Relaxed structures from a DFT study of the (20-23) twin boundary in WC-type WC

They can include metastable forms and reference structures, such as a clean host or a free molecule. Learned potentials proposed many of the starting structures, and made any amorphous part.

One form of the boundary (34 C and 34 W atoms), relaxed in r2SCAN:
68
Lattice="2.9127 0 0 -1.4563 9.4567 0 0 0 25.9618" pbc="T T T"
W 0.728 5.704 0.223
C 0.728 3.511 0.378
W 2.184 1.979 1.002
C 0.728 9.27 1.089
W -0.728 7.726 1.712
C -0.728 5.536 1.869
W 0.728 4.037 2.518
C 0.728 1.777 2.606
C 0.728 7.557 3.228
W 2.184 0.236 3.302
W -0.728 6.185 4.046
C 2.184 3.839 4.16
W 0.728 2.2 4.675
C 0.728 0.146 5.009
C 0.728 6.658 5.732
W 0.728 4.493 5.765
C 0.728 0.881 6.409
W -0.728 8.082 6.395
W 2.184 2.354 7.152
C 2.184 4.571 7.331
W 0.728 6.093 7.958
C 0.728 8.263 8.02
W 0.728 0.349 8.629
C 0.728 2.53 8.788
W 2.184 4.066 9.44
C -0.728 6.267 9.576
W 0.728 7.793 10.191
C 2.184 0.521 10.278
W 0.728 2.043 10.925
C 0.728 4.242 11.069
W -0.728 5.771 11.714
C -0.728 7.959 11.824
W 2.184 0.029 12.445
C 2.184 2.222 12.562
W 0.728 3.753 13.204
C 0.728 5.946 13.358
W -0.728 7.478 13.982
C 0.728 0.186 14.07
W 2.184 1.731 14.693
C 2.184 3.921 14.85
W 0.728 5.419 15.499
C 0.728 7.68 15.587
C 0.728 1.9 16.209
W -0.728 9.221 16.283
W 2.184 3.272 17.027
C -0.728 5.618 17.141
W 0.728 7.257 17.656
C 0.728 9.31 17.99
C 0.728 2.799 18.713
W 0.728 4.964 18.745
W 2.184 1.375 19.376
C 0.728 8.576 19.389
W -0.728 7.102 20.133
C -0.728 4.886 20.312
W 0.728 3.363 20.939
C 0.728 1.194 21.001
W 0.728 9.108 21.61
C 0.728 6.927 21.769
W -0.728 5.39 22.421
C 2.184 3.189 22.557
W 0.728 1.664 23.172
C -0.728 8.936 23.259
W 0.728 7.413 23.905
C 0.728 5.215 24.05
W 2.184 3.686 24.695
C 2.184 1.497 24.805
W -0.728 9.428 25.426
C -0.728 7.234 25.543

One form of the boundary (32 C and 32 W atoms), relaxed in r2SCAN:
64
Lattice="2.9127 0 0 -1.4563 9.4567 0 0 0 24.7892" pbc="T T T"
W 1.456 5.317 0.367
C 1.456 3.14 0.462
W 0 1.623 1.076
C 1.456 8.858 1.194
W 0 7.308 1.896
C 0 5.155 2.038
C 1.456 1.471 2.674
W 1.456 3.655 2.656
W 1.456 9.356 3.28
C 1.456 7.132 3.505
C 0 3.476 4.285
W 0 5.663 4.275
C 0 9.247 4.728
W 1.456 1.89 4.827
C 1.456 5.296 6.018
W 1.456 8.559 5.99
C 0 1.449 6.296
W 0 3.665 6.551
W 0 6.505 7.282
C 0 8.725 7.604
W 0 0.784 8.244
C 0 2.984 8.499
W 1.456 4.444 8.968
C 1.456 6.619 9.001
W 0 8.159 9.683
C 1.456 0.9 9.861
W 0 2.434 10.506
C 0 4.634 10.614
W 1.456 6.154 11.21
C 1.456 8.337 11.32
W 1.456 0.413 11.987
C 1.456 2.617 12.14
W 0 4.139 12.761
C 0 6.317 12.857
W 1.456 7.834 13.47
C 0 0.598 13.588
W 1.456 2.148 14.29
C 1.456 4.302 14.432
W 0 5.802 15.051
C 0 7.986 15.069
W 0 0.1 15.674
C 0 2.325 15.9
W 1.456 3.793 16.67
C 1.456 5.981 16.68
C 1.456 0.209 17.123
W 0 7.567 17.221
W 0 0.898 18.384
C 0 4.16 18.412
C 1.456 8.008 18.69
W 1.456 5.792 18.946
W 1.456 2.952 19.676
C 1.456 0.731 19.998
W 1.456 8.673 20.638
C 1.456 6.473 20.894
C 0 2.837 21.395
W 0 5.013 21.363
W 1.456 1.298 22.078
C 0 8.557 22.255
W 1.456 7.022 22.901
C 1.456 4.822 23.009
W 0 3.303 23.605
C 0 1.12 23.715
W 0 9.044 24.381
C 0 6.84 24.535

One form of the boundary (32 C and 32 W atoms), relaxed in r2SCAN:
64
Lattice="2.9127 0 0 -1.4563 9.4567 0 0 0 24.8099" pbc="T T T"
W 1.456 6.211 0.321
C 1.456 4.028 0.386
W 0 2.497 1.02
C 0 0.299 1.202
W 0 8.231 1.866
C 0 6.069 1.956
W 1.456 4.518 2.534
C 1.456 2.317 2.635
W 0 0.814 3.352
C 1.456 8.078 3.508
C 0 4.318 4.058
W 0 6.508 4.196
W 1.456 2.928 4.755
C 1.456 0.695 4.97
C 1.456 6.439 5.731
W 1.456 8.548 5.694
C 1.456 3.887 6.778
W 1.456 1.615 6.908
W 0 5.487 7.149
C 0 8.13 7.377
W 1.456 9.32 8.345
C 0 2.028 8.4
W 1.456 3.561 8.901
C 1.456 5.749 8.85
W 0 7.256 9.581
C 1.456 0.013 9.929
W 0 1.554 10.521
C 0 3.76 10.548
W 1.456 5.265 11.145
C 1.456 7.435 11.263
W 0 8.965 11.976
C 1.456 1.715 12.125
W 0 3.246 12.726
C 0 5.429 12.791
W 1.456 6.96 13.425
C 1.456 9.158 13.607
W 1.456 1.226 14.271
C 1.456 3.388 14.361
W 0 4.939 14.939
C 0 7.14 15.04
W 1.456 8.643 15.757
C 0 1.379 15.913
C 1.456 5.139 16.463
W 1.456 2.949 16.601
W 0 6.529 17.16
C 0 8.761 17.375
W 0 0.909 18.099
C 0 3.018 18.136
C 0 5.57 19.182
W 0 7.841 19.313
W 1.456 3.969 19.554
C 1.456 1.327 19.782
W 0 0.137 20.749
C 1.456 7.428 20.805
C 0 3.708 21.255
W 0 5.896 21.306
W 1.456 2.201 21.986
C 0 9.444 22.333
W 1.456 7.902 22.926
C 1.456 5.697 22.953
W 0 4.192 23.55
C 0 2.022 23.668
W 1.456 0.491 24.381
C 0 7.742 24.53

The cleaved cell (34 C and 34 W atoms, net moment 1 μB), relaxed in r2SCAN with forces of up to 0.12 eV/Å left:
68
Lattice="2.9127 0 0 -1.4563 9.4567 0 0 0 38.9618" pbc="T T F"
W 0.731 1.639 6.903
C 2.188 3.101 7.026
W 0.731 4.494 7.732
C 0.731 6.605 7.902
W -0.725 8.042 8.414
C 0.731 0.855 8.642
W 2.188 2.391 9.224
C 2.188 4.57 9.368
W 0.731 6.11 9.982
C 0.731 8.275 10.062
W 0.731 0.354 10.696
C 0.731 2.561 10.864
W 2.188 4.073 11.493
C -0.725 6.283 11.622
W 0.731 7.796 12.238
C 2.188 0.534 12.342
W 0.731 2.057 12.985
C 0.731 4.255 13.128
W -0.725 5.78 13.764
C -0.725 7.968 13.879
W 2.188 0.036 14.5
C 2.188 2.234 14.621
W 0.731 3.762 15.259
C 0.731 5.955 15.413
W -0.725 7.485 16.036
C 0.731 0.195 16.126
W 2.188 1.739 16.748
C 2.188 3.93 16.907
W 0.731 5.427 17.553
C 0.731 7.688 17.642
C 0.731 1.91 18.265
W -0.725 9.229 18.339
W 2.188 3.28 19.082
C -0.725 5.627 19.197
W 0.731 7.264 19.712
C 0.731 9.319 20.047
C 0.731 2.806 20.771
W 0.731 4.972 20.802
W 2.188 1.384 21.432
C 0.731 8.585 21.446
W -0.725 7.111 22.189
C -0.725 4.895 22.37
W 0.731 3.373 22.995
C 0.731 1.203 23.063
W 0.731 9.119 23.664
C 0.731 6.935 23.826
W -0.725 5.399 24.475
C 2.188 3.198 24.617
W 0.731 1.675 25.23
C -0.725 8.946 25.32
W 0.731 7.425 25.953
C 0.731 5.219 26.107
W 2.188 3.693 26.752
C 2.188 1.503 26.876
W -0.725 9.447 27.48
C -0.725 7.241 27.588
W 0.731 5.713 28.23
C 0.731 3.514 28.408
W 2.188 1.992 29.049
C 0.731 9.259 29.117
W -0.725 7.721 29.71
C -0.725 5.537 29.876
W 0.731 4.081 30.525
C 0.731 1.899 30.713
W 2.188 0.238 31.237
C 0.731 7.543 31.343
W -0.725 6.049 31.874
C 0.731 1.35 32.059

The cleaved cell (34 C and 34 W atoms, net moment 1.4 μB), relaxed in r2SCAN:
68
Lattice="2.9127 0 0 -1.4563 9.4567 0 0 0 38.9618" pbc="T T F"
W 0.723 1.907 6.904
C 2.236 3.335 7.093
C 0.221 0.083 7.447
W 0.769 4.61 7.935
C 0.723 6.618 8.109
W -0.692 8.044 8.644
C 0.628 0.896 8.717
W 2.157 2.428 9.347
C -0.698 4.604 9.561
W 0.765 6.107 10.214
C 0.754 8.289 10.281
W 0.729 0.38 10.859
C 0.72 2.562 11
W 2.193 4.078 11.668
C -0.702 6.29 11.829
W 0.747 7.812 12.431
C 2.192 0.548 12.507
W 0.738 2.071 13.155
C 0.739 4.262 13.305
W -0.714 5.788 13.951
C -0.713 7.981 14.065
W 2.198 0.051 14.679
C 2.196 2.244 14.794
W 0.741 3.772 15.438
C 0.741 5.966 15.596
W -0.715 7.497 16.219
C 0.741 0.207 16.305
W 2.197 1.751 16.926
C 2.197 3.941 17.085
W 0.741 5.438 17.734
C 0.741 7.7 17.823
C 0.74 1.921 18.444
W -0.716 9.241 18.519
W 2.197 3.292 19.262
C -0.716 5.637 19.377
W 0.74 7.275 19.892
C 0.74 9.33 20.227
C 0.74 2.818 20.949
W 0.74 4.984 20.984
W 2.196 1.394 21.612
C 0.74 8.595 21.626
W -0.717 7.121 22.371
C -0.716 4.907 22.551
C 0.74 1.213 23.24
W 0.74 3.383 23.175
W 0.739 9.129 23.845
C 0.74 6.946 24.008
W -0.717 5.411 24.657
C 2.196 3.209 24.794
W 0.739 1.684 25.406
C -0.717 8.955 25.498
W 0.739 7.436 26.143
C 0.739 5.236 26.291
W 2.195 3.711 26.928
C 2.195 1.515 27.043
W -0.718 9.451 27.662
C -0.718 7.246 27.781
W 0.738 5.72 28.429
C 0.738 3.536 28.579
W 2.194 2.009 29.198
C 0.738 9.277 29.318
W -0.718 7.736 29.911
C -0.718 5.524 30.076
W 0.738 4.016 30.72
C 0.738 1.796 30.82
W 2.194 0.286 31.349
C 0.738 7.58 31.55
W -0.718 6.07 32.058
